Relaxed structures from a DFT study of gaseous GaHEt; name: ethylhydridogallium

They can include metastable forms and fragments. An ion may have rearranged or come apart. Learned potentials proposed many of the starting structures.

The neutral form of GaHEt (2 C, 1 Ga and 6 H atoms, doublet), relaxed in ωB97X-D3(BJ):
9
pbc="F F F"
Ga -0.277 0.954 -1.672
H -0.964 2.359 -2.006
C 0.455 -1.02 0.478
C -0.193 0.341 0.224
H -0.072 -1.817 -0.052
H 1.493 -1.037 0.132
H 0.458 -1.276 1.542
H 0.329 1.137 0.769
H -1.229 0.36 0.586

The cation of GaHEt (2 C, 1 Ga and 6 H atoms, charge +1, singlet), relaxed in ωB97X-D3(BJ):
9
pbc="F F F"
Ga -0.476 1.234 -1.247
H -0.64 1.872 -2.627
C 0.444 -0.97 0.36
C -0.252 0.4 0.463
H -0.13 -1.68 -0.238
H 1.448 -0.892 -0.06
H 0.54 -1.388 1.363
H 0.317 1.103 1.081
H -1.251 0.32 0.905

The anion of GaHEt (2 C, 1 Ga and 6 H atoms, charge -1, singlet), relaxed in ωB97X-D3(BJ):
9
pbc="F F F"
Ga -0.566 0.917 -1.756
H -1.175 2.463 -1.332
C 0.471 -1.041 0.353
C -0.126 0.359 0.209
H -0.211 -1.798 -0.053
H 1.399 -1.13 -0.226
H 0.704 -1.333 1.39
H 0.558 1.116 0.621
H -1.054 0.446 0.794
